Relaxed structures: P4/mmm MnPt(110) on R-3m RbHoSe2(10-14)

5 cells of MnPt(110) on 2 of RbHoSe2(10-14), with [1-10] along [1-210]; the film is strained by +4.5% and +1.5% in the plane and −3.3% along its normal. The learned potential PET-MAD placed the film on the substrate, for up to three pairs of terminations. DFT then relaxed up to 6 Å on each side of the interface, with the rest of the substrate held and the rest of the film rigid, and the same atoms of each slab alone.

The interface (12 Ho, 30 Mn, 30 Pt, 12 Rb and 24 Se atoms), relaxed in r2SCAN+rVV10:
108
Lattice="4.1762 0 0 0 18.5086 0 0 0 43.2" pbc="T T F"
Rb 2.094 8.978 7.542
Rb 2.094 18.232 7.542
Se 0.002 2.468 7.553
Se 0.002 11.722 7.553
Ho 2.086 4.283 8.04
Se 0 6.285 8.002
Ho 2.086 13.538 8.04
Se 0 15.54 8.002
Se 2.087 4.351 10.799
Se 2.087 13.605 10.799
Rb 0.001 1.654 10.869
Ho 4.174 6.362 10.886
Rb 0.001 10.908 10.869
Ho 4.174 15.616 10.886
Se 2.087 8.289 11.094
Se 2.087 17.543 11.094
Se 0 6.275 13.796
Se 0 15.529 13.796
Rb 2.088 3.6 14.016
Ho 2.088 8.228 14.016
Rb 2.088 12.855 14.016
Ho 2.088 17.482 14.016
Se 0 0.926 14.237
Se 0 10.18 14.237
Se 2.088 8.159 16.883
Se 2.088 17.414 16.883
Ho 0 0.858 17.103
Rb 0 5.485 17.103
Ho 0 10.112 17.103
Rb 0 14.739 17.103
Se 2.088 2.811 17.323
Se 2.088 12.065 17.323
Se 0.007 10.04 19.914
Se 4.169 0.767 19.955
Rb 2.086 7.342 20.112
Ho 2.076 2.746 20.192
Ho 2.096 11.973 20.181
Rb 2.097 16.581 20.282
Se 4.163 4.653 20.393
Se 0.014 13.913 20.57
Se 2.104 11.686 23.029
Se 2.064 2.668 23.097
Rb 4.162 9.131 23.069
Rb 0.019 0.001 23.162
Ho 4.144 4.657 23.313
Se 2.057 6.575 23.277
Ho 0.014 13.534 23.476
Se 2.289 15.67 23.928
Mn 1.981 2.971 25.765
Mn 1.983 6.637 25.791
Mn 1.983 10.626 25.857
Mn 1.978 14.102 26.011
Pt 4.067 4.781 26.098
Pt 4.072 12.435 26.11
Pt 4.04 15.955 26.079
Mn 1.96 17.839 26.052
Pt 4.051 1.104 26.177
Pt 4.052 8.673 26.159
Pt 1.968 4.866 27.904
Mn 4.054 6.724 27.89
Pt 1.963 8.581 27.885
Mn 4.053 10.47 27.937
Pt 1.957 1.202 27.963
Mn 4.049 3.006 27.962
Pt 1.969 12.29 27.977
Mn 4.037 14.167 28.01
Pt 1.911 15.974 27.983
Mn 4.033 17.803 27.981
Mn 1.958 6.737 29.849
Pt 4.041 1.174 29.912
Mn 1.955 3.048 29.891
Pt 4.045 4.892 29.887
Pt 4.046 8.578 29.872
Mn 1.958 10.408 29.881
Pt 4.045 12.283 29.92
Mn 1.949 14.13 29.923
Pt 4.016 15.996 29.932
Mn 1.945 17.854 29.905
Pt 1.95 1.18 31.848
Mn 4.038 3.031 31.848
Pt 1.95 4.882 31.848
Mn 4.038 6.733 31.848
Pt 1.95 8.584 31.848
Mn 4.038 10.435 31.848
Pt 1.95 12.286 31.848
Mn 4.038 14.136 31.848
Pt 1.95 15.987 31.848
Mn 4.038 17.838 31.848
Pt 4.038 1.18 33.78
Mn 1.95 3.031 33.78
Pt 4.038 4.882 33.78
Mn 1.95 6.733 33.78
Pt 4.038 8.584 33.78
Mn 1.95 10.435 33.78
Pt 4.038 12.286 33.78
Mn 1.95 14.136 33.78
Pt 4.038 15.987 33.78
Mn 1.95 17.838 33.78
Pt 1.95 1.18 35.712
Mn 4.038 3.031 35.712
Pt 1.95 4.882 35.712
Mn 4.038 6.733 35.712
Pt 1.95 8.584 35.712
Mn 4.038 10.435 35.712
Pt 1.95 12.286 35.712
Mn 4.038 14.136 35.712
Pt 1.95 15.987 35.712
Mn 4.038 17.838 35.712

The strained slab of P4/mmm MnPt(110) alone (30 Mn and 30 Pt atoms), relaxed in r2SCAN+rVV10:
60
Lattice="4.1762 0 0 0 18.5086 0 0 0 23.04" pbc="T T F"
Mn 1.946 2.986 6.6
Mn 1.946 6.688 6.6
Mn 1.946 10.389 6.6
Mn 1.946 14.091 6.6
Mn 1.946 17.793 6.6
Pt 4.035 1.134 6.772
Pt 4.035 4.836 6.772
Pt 4.035 8.538 6.772
Pt 4.035 12.24 6.772
Pt 4.035 15.941 6.772
Pt 1.948 1.134 8.599
Mn 4.036 2.985 8.586
Pt 1.948 4.836 8.599
Mn 4.036 6.687 8.586
Pt 1.948 8.538 8.599
Mn 4.036 10.389 8.586
Pt 1.948 12.239 8.599
Mn 4.036 14.091 8.586
Pt 1.948 15.941 8.599
Mn 4.036 17.792 8.586
Pt 4.036 1.134 10.543
Mn 1.948 2.985 10.542
Pt 4.036 4.836 10.543
Mn 1.948 6.687 10.542
Pt 4.036 8.538 10.543
Mn 1.948 10.389 10.542
Pt 4.036 12.24 10.543
Mn 1.948 14.09 10.542
Pt 4.036 15.941 10.543
Mn 1.948 17.792 10.542
Pt 1.948 1.134 12.486
Mn 4.036 2.985 12.486
Pt 1.948 4.836 12.486
Mn 4.036 6.687 12.486
Pt 1.948 8.538 12.486
Mn 4.036 10.389 12.486
Pt 1.948 12.24 12.486
Mn 4.036 14.09 12.486
Pt 1.948 15.941 12.486
Mn 4.036 17.792 12.486
Pt 4.036 1.134 14.419
Mn 1.948 2.985 14.419
Pt 4.036 4.836 14.419
Mn 1.948 6.687 14.419
Pt 4.036 8.538 14.419
Mn 1.948 10.389 14.419
Pt 4.036 12.24 14.419
Mn 1.948 14.09 14.419
Pt 4.036 15.941 14.419
Mn 1.948 17.792 14.419
Pt 1.948 1.134 16.351
Mn 4.036 2.985 16.351
Pt 1.948 4.836 16.351
Mn 4.036 6.687 16.351
Pt 1.948 8.538 16.351
Mn 4.036 10.389 16.351
Pt 1.948 12.24 16.351
Mn 4.036 14.09 16.351
Pt 1.948 15.941 16.351
Mn 4.036 17.792 16.351
